Relaxed structures from a DFT study of these cases:
- an O vacancy with added F near the interface of amorphous Al2O3 on amorphous In3GaZn2O8
- an O vacancy near the interface of amorphous Al2O3 on amorphous In3GaZn2O8

They can include metastable forms and reference structures, such as a clean host or a free molecule. Learned potentials proposed many of the starting structures, and made any amorphous part.

A periodic cell (Al52FGa10In30O157Zn20, charge +1), relaxed in r2SCAN:
270
Lattice="11 0 0 0 11 0 0 0 26.1985" pbc="T T T"
O 0.343 10.185 0.205
In 8.277 3.525 0.345
O 7.526 9.503 0.257
In 2.517 3.823 0.546
O 5.567 7.166 0.607
Zn 6.848 0.237 0.832
Zn 3.538 0.438 0.765
O 9.234 5.236 0.92
Ga 5.71 5.269 1.027
In 3.5 7.52 1.087
In 9.399 9.247 1.083
O 5.95 3.212 1.154
O 1.357 7.851 1.153
In 0.069 6.176 1.275
O 3.835 5.26 1.413
Zn 0.019 2.529 1.553
O 3.262 9.764 1.721
O 9.164 2.31 1.769
O 3.261 2.118 1.909
Zn 1.329 9.79 1.97
O 1.022 4.094 2.134
O 9.384 7.585 2.378
O 5.821 0.157 2.481
O 0.819 0.908 2.561
Zn 8.45 5.777 2.614
O 8.841 10.62 2.617
O 6.524 5.634 2.724
In 5.292 2.173 2.799
O 3.973 7.345 3.152
Zn 4.035 5.207 3.402
Ga 10.335 0.208 3.506
Ga 2.303 1.637 3.469
O 0.573 6.654 3.504
In 4.292 9.583 3.534
Zn 8.848 2.721 3.609
O 0.223 9.532 3.656
O 9.43 4.536 3.913
O 7.121 2.019 3.985
In 0.654 4.627 4.108
Ga 10.156 7.821 4.059
O 4.609 3.546 4.241
Zn 2.326 7.231 4.24
O 6.125 8.995 4.236
In 7.268 10.761 4.216
O 3.5 0.464 4.268
In 6.307 6.931 4.437
O 10.03 1.471 4.811
O 1.684 2.781 4.772
O 2.599 5.392 4.822
O 8.456 7.083 4.934
O 2.885 8.833 5.207
Zn 1.105 9.488 5.444
O 8.812 9.994 5.554
In 6.178 2.805 5.666
O 6.792 4.902 5.653
In 8.873 5.114 5.884
O 10.798 7.982 5.853
O 6.263 0.517 5.998
O 4.946 6.834 6.026
Zn 4.199 0.436 6.068
In 3.117 3.915 6.149
O 0.032 4.733 6.154
Zn 0.464 2.707 6.308
O 4.37 2.305 6.628
In 9.77 0.417 6.696
F 7.969 3.042 6.837
In 8.823 8.244 6.815
Zn 0.361 6.449 7.035
O 0.703 10.566 6.977
In 3.839 8.193 7.052
Zn 5.759 5.55 7.193
O 9.366 6.281 7.618
O 4.258 10.214 7.583
O 10.194 2.219 7.659
O 1.92 2.938 7.688
O 1.731 7.645 7.825
O 7.045 8.604 7.754
O 4.171 4.632 8.025
In 6.442 10.659 7.95
Ga 0.853 9.298 8.289
O 8.482 0.226 8.389
In 3.938 2.526 8.679
O 6.131 1.738 8.841
In 8.19 2.319 8.828
O 6.626 5.685 8.879
O 10.122 8.95 8.873
O 4.305 7.845 9.131
Zn 8.569 5.471 9.235
In 0.402 2.915 9.262
In 6.542 7.819 9.649
O 9.355 3.774 9.803
Zn 2.283 7.395 9.8
O 1.864 9.528 9.814
In 4.013 9.963 9.83
O 3.371 0.982 9.95
In 4.772 5.25 10.033
O 6.123 9.944 10.028
O 10.929 1.076 10.209
In 9.296 10.826 10.31
O 1.91 3.646 10.431
O 8.5 7.055 10.442
Ga 10.15 7.847 10.411
Zn 1.616 0.325 10.65
O 4.666 3.241 10.646
O 0.552 6.733 10.597
Zn 6.004 1.677 10.839
O 8.04 1.469 10.908
O 3.196 6.273 11.101
O 5.967 6.449 11.303
Ga 3.102 2.694 11.612
O 9.917 9.325 11.59
In 1.458 5.225 11.891
In 9.122 2.878 12.008
O 3.73 9.501 11.984
Zn 7.793 6.372 12.198
O 2.128 1.246 12.289
O 10.839 3.892 12.426
In 4.508 7.461 12.363
O 5.337 1.231 12.602
O 7.905 4.487 12.624
O 6.23 8.597 12.778
Zn 5.519 10.347 12.758
O 2.945 4.013 12.88
O 10.03 1.294 13.277
Ga 9.918 8.845 13.374
Ga 0.852 1.401 13.579
O 8.669 7.481 13.578
In 2.456 9.427 13.644
O 0.635 8.319 13.759
O 0.899 5.605 14.025
O 3.368 7.501 14.026
Ga 5.92 1.939 14.198
Al 10.941 4.167 14.159
O 5.677 3.789 14.278
Al 7.487 4.165 14.31
O 7.742 2.35 14.388
Zn 3.867 4.42 14.417
In 7.134 8.565 14.625
O 1.321 10.917 14.564
O 0.914 2.824 14.74
O 6.364 10.556 14.668
O 9.391 9.867 14.848
O 9.425 4.454 15.028
Al 0.756 7.034 14.967
In 9.16 1.025 15.226
O 7.248 5.647 15.373
O 3.074 9.376 15.723
O 5.246 1.568 15.947
O 4.046 5.752 15.907
Al 8.948 5.948 15.929
O 10.208 7.218 15.874
Al 3.637 7.625 15.866
O 5.616 7.678 15.953
O 1.92 6.868 16.241
Al 6.143 0.072 16.322
O 2.997 3.509 16.284
Al 9.768 8.918 16.347
Al 1.82 10.504 16.265
Al 5.756 5.849 16.413
Al 1.212 2.623 16.51
O 8.073 8.449 16.649
O 10.373 2.047 16.708
Al 2.37 5.176 16.698
O 7.832 0.384 16.813
O 2.041 1.122 16.88
O 0.284 9.704 16.943
Al 4.533 2.863 16.962
O 0.63 4.308 17.031
O 5.713 4.18 17.255
Al 9.764 3.583 17.395
O 5.491 9.843 17.4
O 8.875 5.163 17.525
Al 6.523 8.269 17.505
O 8.025 2.884 17.826
O 3.848 7.751 17.865
O 6.606 6.412 17.981
Al 7.256 4.459 18.121
O 2.579 10.249 18.227
Al 4.078 9.405 18.35
Al 7.902 1.232 18.358
O 2.534 5.302 18.449
O 4.177 2.019 18.45
Al 2.516 1.125 18.712
Al 0.824 9.623 18.681
O 1.408 2.58 18.793
Al 2.692 6.966 18.941
Al 1.093 4.38 19.086
O 6.45 0.617 19.183
O 10.174 3.509 19.201
O 1.309 8.002 19.172
O 6.812 8.565 19.257
O 10.136 9.107 19.284
O 9.307 0.897 19.383
Al 10.864 1.864 19.529
O 0.026 5.758 19.488
O 0.773 0.223 19.553
Al 7.199 6.835 19.696
O 7.484 4.749 19.881
Al 10.647 7.453 19.925
Al 5.033 1.553 19.958
Al 9.413 5.057 19.986
O 8.906 6.829 20.043
O 4.516 9.383 20.144
Al 6.36 10.013 20.303
Al 9.452 10.366 20.276
O 3.321 0.888 20.412
O 3.425 6.807 20.535
O 5.863 2.86 20.945
O 1.841 4.323 20.878
O 5.917 6.422 20.87
O 7.948 10.234 21.095
O 0.413 1.93 21.269
Al 6.093 4.669 21.297
Al 4.809 7.794 21.287
O 5.532 0.38 21.407
Al 0.928 0.218 21.451
Al 3.759 10.483 21.501
Al 2.93 5.52 21.619
O 0.118 7.456 21.645
O 2.039 9.846 21.555
O 9.754 4.699 21.702
O 10.389 10.431 21.746
O 6.152 8.801 21.977
Al 1.369 3.113 22.069
O 4.348 4.604 22.193
Al 6.424 1.712 22.261
Al 1.678 8.18 22.394
Al 0.122 5.786 22.546
O 3.615 8.323 22.571
O 8.111 2.199 22.655
Al 7.546 9.555 22.672
O 7.14 4.822 22.811
O 1.903 6.345 22.782
Al 8.7 3.925 22.887
O 2.761 2.424 22.971
O 0.657 4.086 23.29
O 3.937 10.923 23.326
O 0.973 0.455 23.443
Al 10.445 10.034 23.443
Al 4.121 3.424 23.493
O 8.979 8.906 23.497
O 7.019 0.055 23.624
O 5.559 2.389 23.681
Al 2.612 0.898 23.877
O 0.733 8.842 23.872
O 10.07 5.956 23.97
O 5.009 6.46 24.067
Al 8.372 1.34 24.233
Al 6.546 5.755 24.222
Al 4.13 7.92 24.194
Al 5.369 10.8 24.371
O 9.249 3.465 24.54
Al 9.287 7.405 24.472
O 9.78 0.338 24.572
O 7.572 7.098 24.84
O 5.378 9.096 24.816
Al 10.94 4.115 24.879
Al 0.461 0.755 25.34
O 3.989 3.434 25.273
O 2.815 8.105 25.338
O 2.283 0.791 25.564
Al 5.655 2.619 25.594
O 6.551 4.591 25.562
Al 1.026 8.513 25.63
O 7.42 1.787 25.668
O 5.142 0.783 25.841
O 0.346 2.5 25.8
Al 6.548 8.204 25.813
O 1.03 5.104 25.887
O 10.255 7.868 25.873

A periodic cell (Al52FGa10In30O157Zn20, charge +1), relaxed in r2SCAN:
270
Lattice="11 0 0 0 11 0 0 0 26.1985" pbc="T T T"
O 0.359 10.151 0.204
In 8.292 3.537 0.306
O 7.512 9.472 0.273
In 2.516 3.777 0.589
O 5.566 7.135 0.627
Zn 6.858 0.216 0.849
Zn 3.551 0.37 0.763
O 9.249 5.228 0.967
Ga 5.715 5.247 1.054
In 3.492 7.482 1.115
In 9.39 9.185 1.101
O 5.927 3.206 1.155
O 1.344 7.8 1.186
O 3.835 5.226 1.435
In 0.102 6.1 1.401
Zn 10.998 2.515 1.578
O 9.135 2.308 1.725
O 3.269 9.715 1.747
O 3.268 2.06 1.918
Zn 1.327 9.773 1.956
O 1.031 4.036 2.247
O 9.391 7.56 2.443
O 5.791 0.117 2.498
O 0.781 0.869 2.547
O 8.823 10.592 2.576
Zn 8.456 5.755 2.655
In 5.283 2.161 2.792
O 6.523 5.632 2.777
O 3.989 7.297 3.185
Ga 2.275 1.57 3.434
Zn 4.071 5.186 3.42
Ga 10.298 0.154 3.526
Zn 8.817 2.768 3.548
O 0.562 6.58 3.602
O 0.237 9.505 3.635
In 4.279 9.533 3.583
O 7.095 2.009 3.917
O 9.431 4.543 3.975
Ga 10.175 7.804 4.122
In 7.282 10.736 4.16
O 3.372 0.355 4.322
O 4.631 3.523 4.269
In 0.631 4.505 4.278
Zn 2.324 7.153 4.27
O 6.112 9.011 4.356
In 6.372 6.927 4.512
O 9.94 1.511 4.685
O 1.701 2.628 4.834
O 2.634 5.321 4.844
O 8.49 7.124 5.032
O 2.971 8.716 5.245
Zn 1.19 9.493 5.357
O 8.92 10.04 5.495
In 6.213 2.755 5.664
O 6.881 4.803 5.711
O 10.863 8.103 5.895
In 8.957 5.151 5.976
O 6.851 0.71 6.138
In 3.154 3.826 6.126
Zn 3.537 0.377 6.255
O 0.062 4.859 6.278
O 5.222 6.847 6.254
Zn 0.966 1.721 6.401
In 9.049 0.877 6.528
O 4.385 2.15 6.591
O 1.453 10.724 6.825
F 8.207 3.008 6.889
In 8.878 8.407 6.884
Zn 0.418 6.568 7.058
In 3.947 8.18 7.105
Zn 5.907 5.39 7.305
O 10.518 1.848 7.558
O 4.336 10.235 7.579
O 2.033 2.854 7.678
O 9.368 6.444 7.667
O 1.822 7.76 7.836
O 4.201 4.637 8.021
O 7.162 8.792 8
In 6.382 10.806 8.018
Ga 0.995 9.496 8.165
O 8.322 0.577 8.507
In 3.913 2.538 8.691
O 10.231 9.161 8.711
O 5.911 1.756 8.904
O 6.849 4.78 8.931
In 7.753 2.748 9.022
In 0.35 2.975 9.098
O 4.398 7.99 9.216
Zn 8.656 5.585 9.256
O 9.444 3.831 9.717
Zn 2.273 7.479 9.788
O 1.804 9.626 9.826
O 3.237 1.016 9.926
In 6.569 8.185 9.928
In 3.934 10.054 9.87
In 4.825 5.183 10.029
O 6.037 10.235 10.195
In 9.251 0.091 10.267
Ga 10.173 8.064 10.279
O 10.855 1.337 10.415
O 1.826 3.731 10.365
O 8.513 7.215 10.378
O 0.519 6.886 10.567
Zn 1.502 0.427 10.662
O 4.587 3.232 10.709
Zn 5.874 1.576 10.92
O 7.905 1.665 10.97
O 3.201 6.294 11.023
O 6.018 6.482 11.127
O 9.869 9.496 11.497
Ga 2.97 2.793 11.591
In 1.406 5.319 11.826
In 9.213 2.936 11.935
O 3.718 9.503 11.993
Zn 7.879 6.393 12.122
O 2.108 1.308 12.307
In 4.487 7.447 12.289
O 10.856 3.98 12.421
O 7.934 4.538 12.578
O 6.245 8.563 12.646
O 5.26 1.213 12.696
Zn 5.495 10.33 12.8
O 2.885 4.123 12.853
O 10.016 1.366 13.296
Ga 9.918 8.956 13.29
O 8.694 7.565 13.475
Ga 0.839 1.434 13.6
In 2.456 9.45 13.642
O 0.62 8.373 13.714
O 0.892 5.672 13.996
O 3.408 7.515 13.999
Al 10.959 4.223 14.149
Ga 5.878 2.052 14.187
O 5.667 3.897 14.227
Al 7.512 4.222 14.267
O 7.698 2.41 14.419
Zn 3.839 4.503 14.375
In 7.121 8.492 14.569
O 1.321 10.944 14.563
O 0.917 2.873 14.74
O 6.335 10.439 14.66
O 9.401 9.917 14.808
Al 0.737 7.089 14.939
O 9.425 4.498 14.985
In 9.129 1.073 15.214
O 7.264 5.708 15.338
O 3.054 9.379 15.712
O 10.191 7.249 15.843
O 5.237 1.574 15.912
O 4.039 5.767 15.91
Al 8.961 5.956 15.934
Al 3.633 7.633 15.853
O 5.609 7.684 15.937
O 1.908 6.885 16.21
Al 6.125 0.059 16.274
O 2.989 3.527 16.284
Al 9.751 8.955 16.299
Al 1.809 10.519 16.264
Al 5.761 5.856 16.392
Al 1.208 2.642 16.505
O 8.065 8.472 16.615
O 10.367 2.064 16.699
Al 2.359 5.195 16.694
O 7.805 0.4 16.786
O 2.034 1.138 16.878
Al 4.527 2.869 16.944
O 0.269 9.718 16.935
O 0.621 4.319 17.045
O 5.727 4.18 17.216
Al 9.761 3.577 17.424
O 5.48 9.855 17.392
O 8.87 5.154 17.51
Al 6.525 8.287 17.484
O 8.023 2.88 17.846
O 3.841 7.761 17.859
O 6.608 6.416 17.965
Al 7.253 4.458 18.116
O 2.571 10.257 18.217
Al 7.894 1.221 18.349
Al 4.074 9.414 18.349
O 4.185 2.026 18.437
O 2.525 5.316 18.446
Al 2.517 1.134 18.707
Al 0.811 9.626 18.675
O 1.404 2.582 18.805
Al 2.692 6.977 18.942
Al 1.091 4.385 19.089
O 6.451 0.608 19.188
O 10.168 3.506 19.221
O 1.304 8.005 19.164
O 6.81 8.569 19.244
O 10.133 9.106 19.293
O 9.305 0.889 19.377
Al 10.864 1.861 19.543
O 0.015 5.757 19.494
O 0.77 0.219 19.565
Al 7.194 6.838 19.686
Al 5.04 1.554 19.947
O 7.48 4.755 19.876
Al 10.645 7.454 19.929
Al 9.408 5.057 20.012
O 8.899 6.829 20.055
O 4.513 9.386 20.146
Al 6.361 10.011 20.303
Al 9.453 10.364 20.284
O 3.333 0.892 20.398
O 3.419 6.808 20.537
O 5.868 2.864 20.937
O 1.835 4.323 20.883
O 5.911 6.422 20.864
O 7.948 10.224 21.101
O 0.411 1.924 21.284
Al 6.092 4.673 21.297
Al 4.801 7.793 21.291
O 5.535 0.384 21.414
Al 0.923 0.21 21.465
Al 3.764 10.497 21.499
Al 2.93 5.517 21.621
O 0.133 7.449 21.643
O 2.049 9.849 21.566
O 9.753 4.687 21.724
O 10.386 10.423 21.759
O 6.147 8.793 21.974
Al 1.37 3.112 22.078
O 4.344 4.595 22.195
Al 6.411 1.728 22.259
Al 1.685 8.175 22.404
Al 0.132 5.785 22.56
O 3.614 8.303 22.587
O 8.103 2.174 22.693
Al 7.55 9.526 22.669
O 7.14 4.806 22.814
O 1.911 6.339 22.793
Al 8.7 3.903 22.907
O 2.761 2.41 22.973
O 0.68 4.087 23.31
O 3.939 10.914 23.33
O 0.971 0.441 23.46
Al 4.111 3.421 23.506
O 8.983 8.886 23.495
Al 10.452 10.013 23.457
O 7.015 0.002 23.648
O 5.551 2.385 23.685
Al 2.612 0.888 23.888
O 0.739 8.821 23.884
O 10.106 5.973 23.986
O 5.002 6.427 24.082
Al 8.331 1.25 24.242
Al 6.546 5.737 24.229
Al 4.111 7.88 24.211
Al 5.36 10.761 24.381
Al 9.285 7.396 24.486
O 9.777 0.31 24.588
O 9.271 3.513 24.555
O 7.567 7.084 24.841
O 5.353 9.062 24.834
Al 10.964 4.112 24.901
O 3.981 3.413 25.286
Al 0.466 0.73 25.36
O 2.802 8.058 25.364
O 2.295 0.774 25.577
Al 5.649 2.599 25.6
O 6.561 4.582 25.575
Al 1.011 8.466 25.649
O 7.411 1.776 25.665
O 5.149 0.754 25.849
O 0.355 2.481 25.819
Al 6.535 8.178 25.824
O 10.24 7.859 25.888
O 1.035 5.068 25.96

A periodic cell (Al52FGa10In30O157Zn20, charge +1), relaxed in HSE06:
270
Lattice="11 0 0 0 11 0 0 0 26.1985" pbc="T T T"
O 0.303 10.127 0.202
O 7.518 9.505 0.252
In 8.25 3.527 0.381
In 2.55 3.826 0.581
O 5.543 7.207 0.607
Zn 3.549 0.418 0.749
Zn 6.842 0.24 0.801
O 9.209 5.216 0.961
Ga 5.714 5.314 1.014
O 5.967 3.223 1.143
In 3.482 7.531 1.078
O 1.331 7.796 1.116
In 9.378 9.203 1.054
In 0.043 6.136 1.233
O 3.846 5.266 1.413
Zn 0.037 2.472 1.563
O 3.247 9.744 1.725
O 9.176 2.308 1.766
O 3.268 2.092 1.912
Zn 1.315 9.755 1.953
O 1.034 4.055 2.131
O 9.407 7.57 2.357
O 5.822 0.168 2.463
O 0.827 0.87 2.578
O 8.855 10.573 2.619
O 6.508 5.667 2.722
Zn 8.448 5.77 2.654
In 5.318 2.171 2.773
O 3.956 7.347 3.135
Zn 4.058 5.18 3.404
Ga 10.338 0.16 3.512
Ga 2.315 1.606 3.476
O 0.58 6.614 3.489
In 4.264 9.561 3.537
Zn 8.87 2.68 3.616
O 0.238 9.496 3.656
O 9.436 4.505 3.925
O 7.129 1.995 3.984
Ga 10.186 7.798 4.028
In 0.664 4.602 4.1
O 4.632 3.507 4.221
Zn 2.333 7.188 4.238
O 6.108 9.008 4.209
In 7.264 10.755 4.206
O 3.475 0.413 4.289
In 6.304 6.957 4.426
O 10.039 1.426 4.81
O 1.689 2.761 4.77
O 2.62 5.349 4.82
O 8.443 7.063 4.897
O 2.873 8.786 5.221
Zn 1.1 9.455 5.46
O 8.797 9.996 5.561
In 6.19 2.786 5.653
O 6.805 4.866 5.659
O 10.772 7.957 5.832
In 8.873 5.106 5.869
O 6.283 0.508 6.01
O 4.979 6.845 6.021
Zn 4.229 0.422 6.071
O 0.034 4.726 6.138
In 3.114 3.885 6.159
Zn 0.474 2.705 6.32
O 4.388 2.3 6.625
In 9.758 0.408 6.706
In 8.806 8.227 6.767
F 7.949 3.011 6.87
Zn 0.34 6.444 7.033
In 3.836 8.17 7.05
O 0.672 10.533 6.98
Zn 5.766 5.534 7.182
O 9.343 6.275 7.59
O 4.292 10.173 7.566
O 10.201 2.203 7.657
O 1.931 2.937 7.705
O 1.706 7.641 7.831
O 7.08 8.604 7.76
O 4.179 4.612 8.015
In 6.459 10.643 7.959
Ga 0.841 9.295 8.312
O 8.486 0.234 8.413
In 3.969 2.505 8.673
O 6.14 1.73 8.879
In 8.19 2.311 8.855
O 6.61 5.688 8.881
O 10.123 8.964 8.915
O 4.303 7.811 9.106
Zn 8.562 5.476 9.229
In 0.388 2.908 9.261
In 6.541 7.798 9.63
O 9.349 3.773 9.793
Zn 2.248 7.401 9.81
O 1.88 9.521 9.812
In 4.02 9.928 9.807
O 3.401 0.937 9.883
In 4.737 5.276 10.011
O 6.112 9.898 10.013
O 10.97 1.06 10.188
In 9.33 10.848 10.323
Ga 10.116 7.869 10.443
O 1.824 3.712 10.454
O 8.485 7.046 10.455
Zn 1.674 0.348 10.64
O 4.607 3.262 10.638
O 0.522 6.769 10.647
O 8.074 1.487 10.931
Zn 5.987 1.688 10.858
O 3.172 6.284 11.094
O 5.94 6.451 11.293
Ga 3.04 2.813 11.617
O 9.875 9.34 11.62
In 1.398 5.276 11.928
O 3.716 9.492 11.989
In 9.114 2.884 12.069
Zn 7.766 6.388 12.223
O 2.139 1.328 12.266
In 4.487 7.451 12.358
O 10.806 3.911 12.496
O 5.398 1.21 12.618
O 7.93 4.51 12.705
O 6.193 8.569 12.829
Zn 5.505 10.324 12.765
O 2.925 4.109 12.89
O 10.063 1.312 13.314
Ga 9.908 8.857 13.404
Ga 0.889 1.424 13.591
O 8.648 7.51 13.603
In 2.461 9.393 13.659
O 0.624 8.332 13.794
O 0.85 5.634 14.044
O 3.372 7.49 14.032
Ga 5.952 1.892 14.226
Al 10.949 4.168 14.229
O 5.671 3.746 14.303
O 7.766 2.349 14.405
Al 7.45 4.148 14.356
Zn 3.867 4.386 14.448
O 1.387 10.93 14.542
In 7.121 8.578 14.651
O 6.372 10.569 14.694
O 0.956 2.834 14.763
O 9.403 9.887 14.872
Al 0.743 7.048 15.003
In 9.191 1.036 15.248
O 9.476 4.414 15.2
O 7.262 5.619 15.42
O 3.084 9.364 15.727
O 4.055 5.755 15.921
O 10.2 7.232 15.908
Al 3.64 7.616 15.873
O 5.274 1.565 15.977
Al 8.946 5.962 15.995
O 5.625 7.671 15.964
O 1.928 6.864 16.249
O 3.027 3.515 16.293
Al 1.845 10.509 16.256
Al 6.168 0.073 16.355
Al 5.755 5.853 16.442
Al 9.766 8.936 16.367
Al 1.24 2.625 16.543
O 10.402 2.048 16.714
Al 2.388 5.178 16.713
O 8.069 8.457 16.655
O 7.858 0.395 16.82
O 2.076 1.122 16.87
O 0.303 9.715 16.925
Al 4.554 2.865 16.977
O 0.664 4.324 17.015
Al 9.777 3.619 17.32
O 5.718 4.188 17.277
O 5.503 9.838 17.41
Al 6.525 8.265 17.518
O 8.889 5.202 17.601
O 8.041 2.911 17.792
O 3.852 7.749 17.872
O 6.605 6.42 17.993
Al 7.262 4.469 18.134
O 2.593 10.256 18.22
Al 4.082 9.403 18.346
Al 7.917 1.267 18.35
O 4.188 2.032 18.463
O 2.543 5.307 18.46
Al 2.535 1.13 18.705
Al 0.836 9.635 18.662
O 1.426 2.587 18.753
Al 2.688 6.972 18.946
O 10.206 3.525 19.145
Al 1.086 4.388 19.069
O 6.459 0.648 19.162
O 1.315 8.021 19.166
O 10.137 9.122 19.246
O 6.802 8.564 19.267
O 9.319 0.917 19.366
O 0.781 0.233 19.525
Al 10.875 1.879 19.488
O 0.04 5.784 19.453
Al 7.198 6.835 19.71
O 7.474 4.768 19.886
Al 9.422 5.072 19.911
Al 10.646 7.469 19.902
Al 5.049 1.576 19.968
O 8.911 6.841 20.019
O 4.514 9.4 20.137
Al 9.457 10.38 20.242
Al 6.357 10.032 20.287
O 3.323 0.909 20.408
O 3.419 6.816 20.541
O 1.832 4.332 20.877
O 5.916 6.437 20.889
O 5.867 2.88 20.965
O 7.952 10.249 21.061
O 0.431 1.932 21.231
Al 6.106 4.681 21.317
Al 4.806 7.811 21.287
Al 0.934 0.223 21.418
O 5.546 0.409 21.385
O 2.048 9.857 21.544
Al 3.765 10.507 21.477
O 9.786 4.684 21.614
Al 2.916 5.53 21.625
O 0.114 7.477 21.618
O 10.394 10.437 21.709
O 6.137 8.843 21.971
Al 1.35 3.123 22.055
O 4.334 4.621 22.216
Al 6.464 1.732 22.28
Al 1.666 8.184 22.373
Al 0.074 5.792 22.496
O 3.595 8.312 22.567
Al 7.531 9.616 22.648
O 8.126 2.307 22.668
O 7.148 4.873 22.829
O 1.853 6.337 22.774
Al 8.769 4.083 22.932
O 2.729 2.444 22.996
O 0.596 4.07 23.282
O 3.944 10.947 23.289
O 0.965 0.454 23.415
Al 10.426 10.044 23.404
Al 4.11 3.425 23.497
O 8.951 8.943 23.47
O 7.014 0.124 23.573
O 5.548 2.402 23.685
O 9.837 5.934 23.784
Al 2.602 0.885 23.852
O 0.71 8.848 23.851
O 4.99 6.493 24.097
Al 8.459 1.489 24.234
Al 6.526 5.791 24.228
Al 4.117 7.955 24.192
Al 5.378 10.848 24.33
Al 9.232 7.419 24.407
O 9.784 0.352 24.546
O 9.283 3.4 24.573
O 7.535 7.141 24.836
O 5.359 9.145 24.802
Al 0.01 3.904 24.903
Al 0.475 0.662 25.32
O 3.982 3.429 25.283
O 2.796 8.109 25.333
O 2.29 0.667 25.53
Al 5.657 2.623 25.584
O 6.553 4.635 25.576
Al 0.999 8.482 25.601
O 7.424 1.814 25.655
O 5.149 0.795 25.826
O 0.393 2.382 25.816
O 10.237 7.812 25.81
Al 6.514 8.237 25.796
O 0.99 5.006 25.878
